Relaxed structures from a DFT study of a Si vacancy near the interface of SiO2 on 4H-SiC(11-20)

They can include metastable forms and reference structures, such as a clean host or a free molecule. Learned potentials proposed many of the starting structures, and made any amorphous part.

A periodic cell (C80H4O57Si105, charge -3, net moment 1 μB), relaxed in r2SCAN:
246
Lattice="10.6618 0 0 0 10.0772 0 0.455 0.5969 26.1351" pbc="T T T"
Si 6.784 9.278 0.337
C 8.115 2.293 0.475
Si 2.774 0.162 0.636
C 2.824 2.084 0.598
C 4.725 7.105 0.695
C 6.312 7.441 0.674
Si 1.006 2.616 0.793
Si 6.381 2.687 0.775
C 0.913 4.513 0.791
Si 4.589 5.192 0.752
Si 9.889 5.333 0.823
C 10.079 7.175 0.792
C 1.029 9.521 0.771
C 6.287 4.55 0.863
Si 1.181 7.677 0.891
Si 8.972 2.669 2.058
C 7.162 7.08 2.082
Si 10.695 0.132 2.245
Si 5.542 0.168 2.2
Si 3.716 2.661 2.196
Si 9.013 7.778 2.242
C 3.705 9.62 2.191
C 0.1 2.029 2.267
C 5.476 2.041 2.283
C 3.672 4.549 2.254
C 9.01 4.598 2.299
Si 1.902 5.158 2.293
Si 7.227 5.196 2.306
Si 3.763 7.722 2.26
C 9.018 9.565 2.346
C 2.01 7.035 2.368
Si 8.145 0.155 3.742
C 2.794 2.048 3.748
C 8.131 2.061 3.723
Si 6.367 7.723 3.719
Si 2.808 0.153 3.751
Si 0.998 2.656 3.784
Si 6.365 2.666 3.794
C 1.012 4.542 3.825
C 6.341 4.558 3.836
Si 4.575 5.189 3.792
Si 9.898 5.186 3.814
C 4.606 7.088 3.797
C 9.904 7.067 3.8
Si 1.025 7.712 3.817
C 1.043 9.599 3.78
C 6.355 9.599 3.783
Si 0.131 0.145 5.313
Si 5.471 0.151 5.308
C 0.127 2.042 5.336
C 5.461 2.047 5.334
Si 3.684 2.668 5.296
Si 9.008 2.666 5.281
C 3.682 4.561 5.331
Si 1.906 5.189 5.339
Si 7.244 5.194 5.336
C 7.255 7.09 5.287
Si 3.694 7.716 5.315
Si 9.028 7.727 5.315
C 3.692 9.603 5.311
C 9.013 9.613 5.347
C 9.013 4.553 5.351
C 1.916 7.084 5.354
C 2.792 2.051 6.848
Si 6.363 7.719 6.83
Si 2.8 10.232 6.844
C 8.123 2.051 6.854
Si 1.013 2.671 6.864
Si 6.348 2.674 6.863
C 1.021 4.56 6.883
C 6.352 4.566 6.88
Si 4.577 5.195 6.858
Si 9.906 5.194 6.865
C 4.584 7.09 6.853
C 9.911 7.09 6.869
Si 1.025 7.715 6.871
C 1.022 9.603 6.87
C 6.354 9.603 6.859
Si 8.133 10.23 6.858
C 5.456 2.052 8.41
C 10.786 2.055 8.421
Si 3.679 2.673 8.385
Si 9.01 2.678 8.39
C 3.689 4.563 8.404
C 9.022 4.567 8.407
Si 1.914 5.197 8.408
Si 7.247 5.201 8.402
C 1.919 7.091 8.41
C 7.249 7.094 8.383
Si 3.694 7.719 8.386
Si 9.024 7.722 8.394
C 3.688 9.605 8.391
C 9.014 9.608 8.411
Si 5.462 10.234 8.389
Si 10.789 10.238 8.405
C 2.784 2.046 9.923
C 8.117 2.058 9.942
Si 6.341 2.68 9.945
C 6.364 4.567 9.945
Si 4.587 5.196 9.931
Si 9.914 5.203 9.93
C 4.594 7.088 9.912
C 9.924 7.096 9.937
Si 1.038 7.724 9.94
Si 6.368 7.723 9.915
C 1.016 9.614 9.949
C 6.344 9.613 9.942
Si 2.794 10.222 9.928
Si 8.127 10.239 9.935
Si 1.011 2.68 9.96
C 1.028 4.568 9.958
Si 3.669 2.675 11.447
C 7.279 7.096 11.448
Si 3.703 7.713 11.43
C 5.442 2.066 11.499
C 10.771 2.076 11.535
Si 9 2.684 11.474
C 3.697 4.559 11.473
C 9.035 4.573 11.472
Si 1.932 5.206 11.486
Si 7.257 5.205 11.467
C 1.929 7.097 11.477
Si 9.045 7.738 11.471
C 3.676 9.596 11.476
C 9.012 9.62 11.473
Si 5.438 10.251 11.488
Si 10.781 10.255 11.48
C 2.734 2.034 12.936
C 4.656 7.039 12.912
C 8.076 2.039 13.012
C 6.379 4.568 13.031
Si 4.599 5.162 13.007
Si 9.951 5.229 12.977
C 9.955 7.111 13.018
Si 1.075 7.745 13.018
Si 6.403 7.742 12.958
C 1.004 9.62 13.026
C 6.318 9.622 13.009
Si 2.783 10.234 13.011
Si 8.09 10.208 13.004
Si 1.017 2.723 13.08
Si 6.321 2.682 13.055
C 1.084 4.62 13.067
Si 8.964 2.728 14.448
Si 3.865 7.684 14.408
Si 3.566 2.597 14.452
C 9.039 4.609 14.491
Si 7.287 5.299 14.502
C 2.079 7.207 14.548
C 7.266 7.155 14.52
Si 9.021 7.705 14.532
C 3.724 9.525 14.508
C 8.997 9.559 14.496
Si 10.703 10.214 14.523
C 5.346 2.035 14.577
C 10.709 2.033 14.612
C 3.724 4.503 14.6
Si 1.994 5.327 14.604
Si 5.444 10.231 14.578
H 8.51 9.938 15.401
H 2.855 2.104 15.649
O 4.768 7.26 15.749
O 0.963 5.051 15.841
O 6.202 9.471 15.849
O 5.447 2.7 15.917
O 6.441 5.002 15.873
Si 10.017 5.314 15.918
O 9.705 6.923 15.868
O 0.573 9.471 15.884
O 3.076 9.454 15.858
O 0.314 2.42 16.034
O 8.426 2.352 15.976
Si 4.984 4.295 15.992
Si 6.302 7.829 15.977
Si 1.789 8.402 15.971
Si 9.651 2.813 16.959
O 9.596 4.435 17.234
O 4.351 4.673 17.423
O 6.945 7.514 17.449
O 1.651 7.604 17.366
O 9.596 2.087 18.369
Si 7.175 8.167 18.926
Si 4.565 4.344 18.98
Si 1.745 7.851 18.953
O 8.628 8.904 18.998
O 3.321 8.124 19.202
O 5.876 9.119 19.153
O 3.979 2.887 19.274
O 6.142 4.367 19.32
O 0.649 8.989 19.338
O 3.749 10.509 19.654
O 3.774 5.398 19.893
O 1.424 6.547 19.864
Si 4.427 9.088 19.869
Si 9.282 2.149 19.951
Si 9.859 9.244 20.026
Si 3.292 1.823 20.247
O 1.695 2.036 20.234
O 7.736 2.498 20.236
O 7.19 7.136 20.157
O 9.68 0.697 20.49
O 10.165 3.256 20.72
Si 6.864 3.787 20.658
Si 2.491 5.758 20.808
Si 0.985 3.025 21.311
O 7.763 4.942 21.315
O 1.76 4.443 21.366
O 9.825 8.406 21.398
O 4.602 8.686 21.419
Si 7.19 6.42 21.614
O 5.709 3.458 21.715
O 3.687 1.913 21.802
O 3.039 6.654 22.041
O 5.667 6.402 22.163
Si 4.43 7.415 22.417
Si 4.997 2.344 22.633
O 5.986 1.092 22.724
O 8.107 7.108 22.735
O 1.001 2.357 22.781
Si 9.033 8.432 22.819
O 8.082 9.723 22.918
Si 7.236 0.777 23.713
O 8.135 2.103 23.866
O 4.452 7.949 23.922
O 10.077 8.368 24.037
O 4.56 2.923 24.052
O 10.059 3.837 24.08
Si 0.862 3.184 24.181
O 2.258 4.04 24.316
O 7.586 4.6 24.425
Si 8.659 3.337 24.832
O 6.517 10.37 25.074
Si 3.648 3.682 25.155
Si 4.073 8.389 25.432
O 3.901 10.024 25.498
O 0.811 2.456 25.615
O 4.308 5.122 25.552
Si 7.717 5.753 25.587
O 7.298 7.356 25.591
Si 10.115 8.95 25.569
O 0.732 10 25.62
O 9.341 5.737 25.7
H 5.987 2.839 25.792
O 2.58 7.777 25.751
O 8.739 9.743 25.799
H 1.886 5.514 26.054

A periodic cell (C80H4O57Si105, charge -4), relaxed in r2SCAN:
246
Lattice="10.6618 0 0 0 10.0772 0 0.455 0.5969 26.1351" pbc="T T T"
C 8.123 2.315 0.505
C 2.812 2.078 0.605
Si 2.74 0.16 0.662
Si 4.58 5.229 0.75
Si 0.996 2.61 0.806
Si 6.378 2.674 0.772
C 0.888 4.499 0.788
C 6.287 4.598 0.783
Si 9.858 5.311 0.812
C 10.068 7.146 0.799
C 4.621 7.164 0.787
C 0.998 9.512 0.783
Si 1.152 7.666 0.941
C 6.047 7.903 1.179
Si 8.952 2.678 2.08
Si 3.717 2.638 2.203
C 3.661 4.545 2.246
C 7.099 7.171 2.191
Si 8.963 7.818 2.241
C 3.615 9.6 2.233
Si 5.475 10.032 2.195
Si 10.668 0.138 2.261
C 0.083 2.037 2.278
C 5.467 1.962 2.254
C 8.968 4.621 2.293
Si 1.874 5.142 2.302
Si 7.184 5.252 2.268
Si 3.668 7.717 2.322
C 9.001 9.593 2.332
C 1.944 7.014 2.417
Si 8.11 0.154 3.729
C 8.105 2.062 3.731
Si 2.762 0.154 3.779
C 2.768 2.048 3.757
Si 6.329 2.645 3.772
Si 0.974 2.657 3.798
C 0.978 4.541 3.833
C 6.315 4.56 3.803
Si 4.547 5.183 3.796
Si 9.858 5.2 3.812
C 4.567 7.084 3.828
C 9.851 7.079 3.807
Si 0.968 7.714 3.848
Si 6.336 7.721 3.82
C 1.002 9.601 3.801
C 6.321 9.582 3.818
Si 10.75 0.145 5.326
Si 5.437 0.154 5.32
C 0.095 2.041 5.346
C 5.432 2.049 5.335
Si 3.657 2.67 5.303
Si 8.976 2.667 5.289
C 3.651 4.559 5.336
C 8.982 4.554 5.349
Si 1.876 5.189 5.348
Si 7.211 5.186 5.332
C 7.222 7.078 5.349
Si 3.655 7.716 5.339
Si 8.987 7.729 5.333
C 3.658 9.603 5.33
C 1.877 7.084 5.372
C 8.973 9.614 5.351
Si 2.767 0.157 6.859
C 2.76 2.053 6.859
C 8.09 2.052 6.862
Si 0.979 2.673 6.872
Si 6.316 2.673 6.865
C 0.991 4.56 6.889
C 6.32 4.562 6.88
Si 4.545 5.195 6.863
Si 9.875 5.193 6.867
C 4.554 7.089 6.871
C 9.883 7.09 6.879
Si 0.994 7.717 6.886
Si 6.333 7.719 6.863
C 0.989 9.604 6.882
C 6.323 9.605 6.872
Si 8.099 10.231 6.864
C 5.424 2.054 8.416
C 10.755 2.058 8.431
Si 3.65 2.677 8.396
Si 8.979 2.682 8.395
C 3.66 4.565 8.409
C 8.994 4.568 8.41
Si 1.887 5.199 8.41
Si 7.223 5.202 8.405
C 1.893 7.091 8.419
C 7.224 7.094 8.402
Si 3.666 7.721 8.396
Si 8.995 7.725 8.403
C 3.659 9.607 8.401
C 8.985 9.611 8.417
Si 5.43 10.238 8.398
Si 10.758 10.242 8.414
C 2.752 2.048 9.933
Si 6.307 2.686 9.948
C 6.342 4.569 9.946
Si 4.563 5.193 9.934
Si 9.886 5.205 9.93
C 4.573 7.088 9.918
C 9.904 7.097 9.941
Si 1.016 7.726 9.943
Si 6.347 7.726 9.924
C 6.317 9.615 9.95
Si 2.768 10.225 9.933
Si 8.101 10.24 9.94
C 8.084 2.061 9.951
Si 0.981 2.683 9.966
C 1.003 4.57 9.963
C 0.993 9.614 9.954
Si 3.646 2.682 11.447
Si 3.683 7.716 11.431
C 5.414 2.071 11.508
C 10.743 2.078 11.541
Si 8.975 2.689 11.479
C 3.676 4.563 11.475
C 9.013 4.575 11.475
Si 1.913 5.21 11.487
Si 7.239 5.211 11.46
C 1.911 7.099 11.476
C 7.263 7.099 11.451
Si 9.026 7.742 11.468
C 3.655 9.599 11.48
C 8.992 9.623 11.475
Si 5.417 10.258 11.491
Si 10.757 10.259 11.482
C 2.709 2.038 12.942
C 4.646 7.043 12.909
C 8.05 2.042 13.017
C 6.359 4.571 13.031
Si 4.58 5.166 13.002
Si 9.934 5.228 12.974
C 9.942 7.112 13.017
Si 1.061 7.748 13.012
Si 6.393 7.746 12.955
C 0.986 9.623 13.028
C 6.305 9.626 13.008
Si 2.763 10.238 13.01
Si 8.076 10.213 13.002
Si 0.991 2.726 13.08
Si 6.297 2.686 13.058
C 1.067 4.623 13.069
Si 8.945 2.734 14.444
Si 3.856 7.691 14.396
Si 3.549 2.6 14.452
C 9.022 4.615 14.492
Si 7.27 5.303 14.496
C 2.073 7.211 14.536
C 7.255 7.159 14.516
Si 9.008 7.709 14.526
C 3.715 9.533 14.498
C 8.983 9.562 14.498
Si 10.69 10.212 14.529
C 5.329 2.038 14.578
C 10.689 2.032 14.617
C 3.708 4.505 14.601
Si 1.982 5.333 14.595
Si 5.43 10.24 14.57
H 8.493 9.939 15.401
H 2.844 2.115 15.656
O 4.758 7.273 15.745
O 0.95 5.062 15.837
O 3.064 9.467 15.849
O 6.191 9.484 15.844
O 5.431 2.704 15.924
O 6.423 5.011 15.871
Si 10.004 5.324 15.909
O 9.693 6.933 15.868
O 0.56 9.454 15.891
O 0.298 2.429 16.037
O 8.407 2.364 15.979
Si 4.97 4.297 15.983
Si 6.292 7.842 15.961
Si 1.791 8.399 15.954
Si 9.634 2.833 16.949
O 9.584 4.452 17.233
O 1.728 7.564 17.337
O 4.346 4.668 17.425
O 6.945 7.539 17.433
O 9.581 2.11 18.362
Si 1.85 7.839 18.913
Si 7.22 8.169 18.905
Si 4.593 4.295 18.962
O 8.703 8.852 18.978
O 4.007 2.836 19.249
O 3.435 8.088 19.163
O 0.762 9.011 19.229
O 5.958 9.158 19.195
O 6.175 4.282 19.284
O 3.76 10.466 19.684
Si 9.309 2.13 19.947
O 3.833 5.34 19.91
O 1.515 6.563 19.86
Si 4.495 9.07 19.884
Si 9.979 9.233 19.94
O 7.186 7.089 20.091
O 1.728 2.026 20.233
Si 3.322 1.796 20.251
O 7.762 2.439 20.281
O 9.757 0.672 20.424
Si 6.883 3.743 20.644
O 10.19 3.231 20.726
Si 2.551 5.736 20.808
Si 1.016 3.011 21.311
O 7.787 4.909 21.261
O 10.066 8.392 21.302
O 1.774 4.44 21.352
O 4.641 8.662 21.438
Si 7.264 6.404 21.559
O 5.728 3.466 21.718
O 3.727 1.905 21.801
O 3.128 6.6 22.046
O 5.787 6.457 22.228
O 8.339 7.054 22.54
Si 4.488 7.402 22.457
Si 5.035 2.34 22.64
O 6.046 1.096 22.673
Si 9.23 8.386 22.689
O 8.243 9.672 22.726
O 1.044 2.329 22.772
Si 7.278 0.584 23.597
O 10.258 8.306 23.927
O 8.13 1.876 24.012
O 4.391 7.92 23.963
O 4.571 2.91 24.055
O 10.033 3.706 24.065
Si 0.869 3.133 24.187
O 2.255 4.011 24.314
O 7.607 4.439 24.372
O 6.491 9.749 24.692
Si 8.659 3.195 24.868
O 7.286 7.204 24.982
Si 3.649 3.674 25.166
Si 7.718 5.681 25.433
Si 4.018 8.406 25.473
Si 10.21 8.83 25.492
O 3.88 10.045 25.509
O 0.82 2.428 25.628
O 4.288 5.13 25.551
O 8.712 9.398 25.627
O 0.692 9.999 25.63
O 9.33 5.753 25.656
Si 7.253 8.703 25.684
H 6.014 2.811 25.769
O 2.529 7.783 25.773
H 1.867 5.503 26.056

A periodic cell (C80H4O57Si105, charge +2), relaxed in HSE06:
246
Lattice="10.6618 0 0 0 10.0772 0 0.455 0.5969 26.1351" pbc="T T T"
C 8.062 2.179 0.496
Si 2.749 0.206 0.589
C 2.768 2.129 0.587
Si 7.903 0.321 0.719
C 4.684 7.125 0.736
C 9.969 7.278 0.681
C 0.971 9.588 0.698
Si 0.963 2.701 0.768
Si 6.253 2.693 0.774
C 6.242 4.538 0.845
C 0.856 4.6 0.761
Si 4.509 5.153 0.754
Si 9.841 5.404 0.779
C 6.16 7.15 0.813
Si 1.127 7.745 0.837
O 6.334 9.968 0.945
C 7.018 7.163 2.038
Si 8.954 2.769 2.143
Si 8.922 7.807 2.148
C 8.9 9.693 2.124
Si 0.049 0.217 2.208
C 0.046 2.102 2.244
Si 3.613 2.713 2.204
C 3.59 4.606 2.247
C 3.623 9.663 2.17
Si 5.379 0.253 2.27
C 5.375 2.106 2.295
C 8.944 4.673 2.251
Si 1.822 5.226 2.28
Si 7.155 5.202 2.309
C 1.917 7.101 2.323
Si 3.675 7.767 2.277
Si 2.722 0.207 3.747
Si 8.046 0.231 3.743
C 2.714 2.099 3.735
C 8.057 2.126 3.699
C 9.793 7.159 3.707
Si 6.254 7.775 3.746
C 0.941 9.65 3.735
Si 0.935 2.723 3.794
Si 6.276 2.731 3.805
C 0.935 4.612 3.796
C 6.266 4.626 3.815
Si 4.488 5.241 3.802
Si 9.828 5.255 3.801
C 4.513 7.136 3.789
Si 0.944 7.765 3.79
C 6.276 9.654 3.751
Si 5.388 0.201 5.314
Si 10.726 0.205 5.303
C 5.391 2.095 5.315
C 10.719 2.094 5.309
Si 3.61 2.715 5.302
Si 8.948 2.725 5.291
C 3.607 4.604 5.312
C 8.944 4.614 5.31
Si 1.833 5.238 5.335
Si 7.174 5.248 5.34
C 1.826 7.134 5.31
C 7.178 7.139 5.251
Si 3.605 7.762 5.32
Si 8.945 7.771 5.288
C 3.61 9.649 5.279
C 8.946 9.659 5.258
Si 2.726 0.196 6.839
Si 8.061 0.2 6.829
C 2.726 2.088 6.825
C 8.06 2.093 6.817
C 4.511 7.127 6.822
C 9.839 7.133 6.811
Si 6.286 7.754 6.825
C 0.951 9.643 6.828
C 6.286 9.64 6.824
Si 0.951 2.713 6.862
Si 6.284 2.715 6.86
C 0.953 4.601 6.854
C 6.285 4.605 6.851
Si 4.509 5.232 6.858
Si 9.843 5.236 6.853
Si 0.953 7.755 6.855
C 7.188 7.121 8.343
Si 10.729 0.191 8.383
C 5.398 2.081 8.381
C 10.727 2.084 8.389
Si 3.621 2.704 8.376
Si 8.954 2.708 8.378
C 3.628 4.592 8.381
C 8.96 4.597 8.371
Si 1.854 5.226 8.398
Si 7.186 5.227 8.391
C 1.856 7.122 8.368
Si 3.631 7.744 8.371
Si 8.961 7.748 8.367
C 3.624 9.632 8.359
C 8.954 9.636 8.351
Si 5.399 10.264 8.379
C 2.732 2.068 9.892
C 8.065 2.075 9.903
Si 0.96 2.7 9.943
Si 6.29 2.697 9.931
C 0.975 4.587 9.927
C 6.305 4.586 9.918
Si 4.531 5.214 9.927
Si 9.863 5.22 9.911
C 4.537 7.107 9.878
C 9.867 7.115 9.887
Si 0.976 7.74 9.915
Si 6.31 7.738 9.897
C 0.959 9.632 9.909
C 6.293 9.626 9.899
Si 2.736 10.253 9.911
Si 8.068 10.258 9.905
Si 3.621 2.683 11.429
Si 8.956 2.694 11.447
C 8.987 4.582 11.436
C 1.881 7.106 11.43
C 7.234 7.105 11.41
Si 3.656 7.714 11.417
Si 9.003 7.738 11.438
C 3.63 9.605 11.434
C 8.961 9.624 11.427
Si 5.394 10.253 11.444
C 5.395 2.067 11.462
C 10.726 2.083 11.492
C 3.649 4.565 11.458
Si 1.883 5.213 11.469
Si 7.209 5.21 11.454
Si 10.734 10.261 11.462
C 2.694 2.033 12.903
C 4.612 7.028 12.875
Si 6.343 7.733 12.929
C 8.04 2.041 12.968
Si 0.976 2.719 13.046
Si 6.287 2.679 13.02
C 1.042 4.617 13.037
C 6.336 4.563 13.004
Si 4.557 5.151 13.014
Si 9.911 5.228 12.954
C 9.914 7.11 12.974
Si 1.034 7.74 12.988
C 0.958 9.616 12.989
C 6.265 9.621 12.963
Si 2.725 10.23 12.974
Si 8.043 10.221 12.967
Si 3.533 2.582 14.432
Si 8.94 2.72 14.412
Si 3.83 7.675 14.376
C 8.948 9.548 14.445
C 5.324 2.024 14.543
C 8.998 4.599 14.456
Si 7.247 5.289 14.48
C 7.225 7.147 14.468
C 2.046 7.197 14.495
Si 8.983 7.691 14.503
C 3.682 9.517 14.459
Si 10.66 10.2 14.499
C 10.685 2.024 14.564
C 3.696 4.484 14.623
Si 1.959 5.318 14.593
Si 5.412 10.207 14.556
H 8.451 9.925 15.346
H 2.849 2.053 15.628
O 4.73 7.258 15.714
O 5.475 2.65 15.84
O 6.404 4.994 15.848
O 0.921 5.06 15.814
O 9.658 6.909 15.826
O 0.524 9.425 15.845
O 6.168 9.449 15.81
O 3.021 9.479 15.761
O 8.422 2.325 15.933
O 0.307 2.438 15.941
Si 9.976 5.302 15.894
Si 6.269 7.805 15.94
Si 1.767 8.391 15.92
Si 4.99 4.224 16.023
Si 9.658 2.793 16.895
O 9.569 4.404 17.198
O 1.759 7.548 17.291
O 6.957 7.451 17.381
O 4.495 4.415 17.546
O 9.678 2 18.268
Si 1.899 7.735 18.876
Si 7.283 8.02 18.866
O 8.76 8.703 18.924
Si 4.702 4.198 19.121
O 3.473 8.004 19.14
O 6.042 9.008 19.183
O 0.813 8.876 19.262
O 4.127 2.81 19.646
O 6.249 4.197 19.572
O 3.929 10.394 19.624
O 1.565 6.442 19.807
Si 4.569 8.957 19.823
Si 9.475 2.018 19.852
O 3.929 5.348 19.929
Si 10.012 9.104 19.883
O 7.279 6.954 20.092
O 7.976 2.385 20.285
O 9.839 0.547 20.365
Si 3.575 1.585 20.487
O 1.987 1.765 20.603
O 10.421 3.104 20.572
Si 7.066 3.585 20.821
Si 2.608 5.676 20.783
Si 1.156 2.924 21.327
O 9.976 8.253 21.274
O 1.917 4.343 21.369
O 4.715 8.578 21.396
O 7.858 4.832 21.473
Si 7.239 6.315 21.567
O 4.185 1.383 21.988
O 6.179 2.984 22.029
O 3.103 6.58 22.051
O 5.744 6.31 22.204
Si 4.497 7.33 22.387
Si 9.153 8.343 22.624
O 8.116 7.125 22.686
O 8.331 9.747 22.751
Si 5.292 2.029 22.948
O 0.961 2.396 22.856
O 6.26 0.923 23.729
Si 7.846 0.706 23.838
O 8.533 2.138 23.859
O 4.505 7.901 23.921
O 10.087 8.341 23.956
O 4.545 2.867 24.097
O 10.129 4.092 24.122
Si 0.876 3.3 24.166
O 2.272 4.112 24.337
O 7.556 4.572 24.454
Si 8.77 3.468 24.767
Si 3.64 3.687 25.128
Si 4.06 8.402 25.368
Si 10.104 9.023 25.394
O 8.62 10.096 25.356
O 4.311 5.128 25.532
O 3.974 10.037 25.514
O 0.718 2.574 25.609
Si 7.642 5.758 25.574
O 0.601 10.151 25.611
H 5.965 2.811 25.746
O 9.239 5.762 25.706
O 2.549 7.858 25.716
O 7.215 7.42 25.791
H 1.839 5.584 26.021

A periodic cell (C80H4O57Si105, charge +1, net moment 1 μB), relaxed in HSE06:
246
Lattice="10.6618 0 0 0 10.0772 0 0.455 0.5969 26.1351" pbc="T T T"
C 8.066 2.201 0.511
Si 2.74 0.204 0.591
C 2.761 2.125 0.596
Si 7.905 0.345 0.729
C 4.656 7.099 0.703
C 9.955 7.268 0.692
C 0.96 9.584 0.707
Si 0.962 2.702 0.778
Si 6.254 2.725 0.789
C 0.854 4.598 0.774
Si 4.506 5.194 0.76
Si 9.831 5.393 0.799
C 6.182 7.259 0.767
Si 1.114 7.738 0.836
C 6.238 4.562 0.867
O 6.335 10.026 0.945
C 7.05 7.128 2.054
C 8.902 9.699 2.128
Si 0.044 0.216 2.213
Si 3.613 2.718 2.21
Si 8.956 2.776 2.153
Si 3.685 7.754 2.242
Si 8.892 7.805 2.159
C 3.624 9.659 2.168
Si 5.377 0.261 2.268
C 0.048 2.099 2.255
C 5.372 2.113 2.306
C 3.587 4.595 2.255
C 8.946 4.662 2.276
Si 1.829 5.223 2.285
Si 7.155 5.232 2.323
C 1.916 7.099 2.322
Si 2.726 0.2 3.741
Si 8.044 0.229 3.739
C 2.714 2.091 3.743
C 8.057 2.123 3.71
C 9.799 7.159 3.716
Si 6.274 7.762 3.717
C 0.943 9.646 3.74
Si 0.939 2.721 3.796
Si 6.274 2.733 3.81
C 0.937 4.609 3.806
C 6.268 4.612 3.831
Si 4.494 5.234 3.795
Si 9.829 5.254 3.805
C 4.52 7.131 3.776
Si 0.946 7.76 3.785
C 6.274 9.65 3.75
Si 5.391 0.194 5.306
Si 10.726 0.2 5.299
C 5.391 2.087 5.323
C 10.719 2.091 5.316
Si 3.612 2.71 5.299
Si 8.948 2.723 5.29
C 3.61 4.601 5.317
C 8.946 4.611 5.321
Si 1.838 5.235 5.333
Si 7.173 5.242 5.338
C 1.833 7.13 5.311
C 7.179 7.136 5.255
Si 3.615 7.754 5.303
Si 8.946 7.765 5.284
C 3.612 9.642 5.28
C 8.946 9.655 5.262
Si 2.729 0.191 6.832
Si 8.062 0.196 6.824
C 2.727 2.084 6.829
C 8.06 2.089 6.823
C 4.515 7.122 6.821
C 9.843 7.13 6.816
Si 6.29 7.749 6.816
Si 0.957 7.75 6.849
C 0.953 9.639 6.83
C 6.288 9.635 6.826
Si 0.952 2.71 6.859
Si 6.284 2.711 6.858
C 0.956 4.598 6.859
C 6.287 4.601 6.859
Si 4.512 5.228 6.853
Si 9.845 5.233 6.852
C 7.19 7.118 8.346
C 5.399 2.078 8.386
C 10.728 2.081 8.392
Si 3.622 2.7 8.373
Si 8.954 2.705 8.375
C 3.63 4.589 8.384
C 8.962 4.594 8.377
Si 1.856 5.223 8.395
Si 7.187 5.224 8.389
C 1.858 7.119 8.37
Si 3.635 7.74 8.363
Si 8.963 7.745 8.364
C 3.625 9.628 8.359
C 8.955 9.634 8.353
Si 5.401 10.26 8.373
Si 10.731 10.265 8.379
C 2.733 2.066 9.894
C 8.066 2.073 9.906
Si 0.961 2.697 9.94
Si 6.291 2.695 9.929
C 0.977 4.585 9.929
C 6.307 4.584 9.922
Si 4.532 5.211 9.923
Si 9.864 5.217 9.909
C 4.539 7.104 9.878
C 9.869 7.112 9.889
Si 0.979 7.738 9.911
Si 6.313 7.734 9.892
C 0.96 9.629 9.911
C 6.294 9.624 9.9
Si 2.737 10.25 9.905
Si 8.07 10.255 9.9
Si 3.621 2.681 11.427
Si 8.956 2.692 11.445
C 8.988 4.58 11.438
C 1.883 7.104 11.431
C 7.236 7.104 11.411
Si 3.658 7.712 11.412
Si 9.005 7.736 11.435
C 3.631 9.603 11.434
C 8.962 9.622 11.428
Si 5.395 10.251 11.439
C 5.396 2.065 11.464
C 10.726 2.081 11.494
C 3.65 4.563 11.46
Si 1.884 5.21 11.466
Si 7.21 5.208 11.452
Si 10.736 10.259 11.459
C 2.694 2.032 12.904
C 4.613 7.026 12.875
Si 6.345 7.731 12.926
C 8.04 2.04 12.97
Si 0.976 2.717 13.045
Si 6.287 2.678 13.018
C 1.044 4.615 13.038
C 6.337 4.561 13.005
Si 4.558 5.15 13.011
Si 9.912 5.226 12.952
C 9.915 7.109 12.974
Si 1.035 7.738 12.985
C 0.959 9.614 12.989
C 6.266 9.62 12.962
Si 2.726 10.228 12.971
Si 8.043 10.22 12.964
Si 3.534 2.582 14.431
Si 8.94 2.719 14.412
Si 3.831 7.674 14.373
C 8.949 9.547 14.444
C 5.324 2.024 14.542
C 8.999 4.6 14.456
Si 7.247 5.288 14.479
C 7.226 7.147 14.468
C 2.047 7.196 14.494
Si 8.984 7.69 14.5
C 3.682 9.516 14.457
Si 10.661 10.2 14.496
C 10.685 2.024 14.565
C 3.697 4.483 14.623
Si 1.96 5.317 14.59
Si 5.412 10.206 14.552
H 8.452 9.923 15.345
H 2.853 2.054 15.629
O 4.731 7.26 15.713
O 5.477 2.649 15.839
O 6.404 4.994 15.848
O 0.922 5.06 15.813
O 9.659 6.91 15.825
O 0.524 9.426 15.843
O 3.021 9.478 15.76
O 6.168 9.451 15.807
O 8.422 2.327 15.934
O 0.305 2.437 15.942
Si 9.977 5.303 15.891
Si 6.271 7.807 15.939
Si 1.767 8.39 15.919
Si 4.991 4.222 16.024
Si 9.657 2.796 16.897
O 9.569 4.408 17.196
O 1.751 7.549 17.289
O 6.958 7.456 17.378
O 4.496 4.413 17.546
O 9.677 2.012 18.273
Si 1.887 7.735 18.877
Si 7.27 8.023 18.87
O 8.747 8.707 18.936
Si 4.697 4.198 19.125
O 3.459 8.012 19.135
O 6.027 9.012 19.171
O 0.796 8.872 19.258
O 4.114 2.812 19.642
O 6.242 4.193 19.574
O 3.919 10.4 19.618
O 1.557 6.437 19.799
Si 4.556 8.962 19.824
Si 9.475 2.031 19.86
O 3.922 5.354 19.919
Si 10.002 9.108 19.895
O 7.254 6.95 20.083
O 7.977 2.402 20.287
O 9.837 0.556 20.359
Si 3.574 1.587 20.495
O 1.985 1.764 20.61
O 10.428 3.11 20.577
Si 7.058 3.594 20.834
Si 2.603 5.679 20.782
Si 1.158 2.924 21.342
O 9.975 8.272 21.289
O 1.922 4.342 21.364
O 4.705 8.583 21.39
O 7.843 4.849 21.474
Si 7.219 6.331 21.573
O 4.194 1.382 21.985
O 6.169 2.987 22.03
O 3.089 6.594 22.039
O 5.722 6.321 22.198
Si 4.48 7.346 22.401
Si 9.142 8.37 22.64
O 8.096 7.161 22.663
O 8.349 9.788 22.76
O 0.966 2.396 22.865
Si 5.293 2.028 22.963
O 6.262 0.924 23.728
Si 7.853 0.73 23.867
O 8.512 2.174 23.889
O 4.466 7.924 23.915
O 10.073 8.342 23.968
O 4.532 2.861 24.099
O 10.131 4.097 24.103
Si 0.871 3.304 24.178
O 2.273 4.106 24.342
O 7.546 4.604 24.463
Si 8.765 3.518 24.793
Si 3.641 3.685 25.146
Si 4.052 8.406 25.392
Si 10.082 9.014 25.416
O 8.618 10.117 25.363
O 4.312 5.113 25.546
O 3.946 10.052 25.5
O 0.708 2.58 25.618
Si 7.623 5.803 25.593
O 0.579 10.149 25.626
O 9.237 5.696 25.736
O 7.254 7.433 25.7
O 2.52 7.867 25.703
H 5.971 2.831 25.761
H 1.836 5.584 26.033
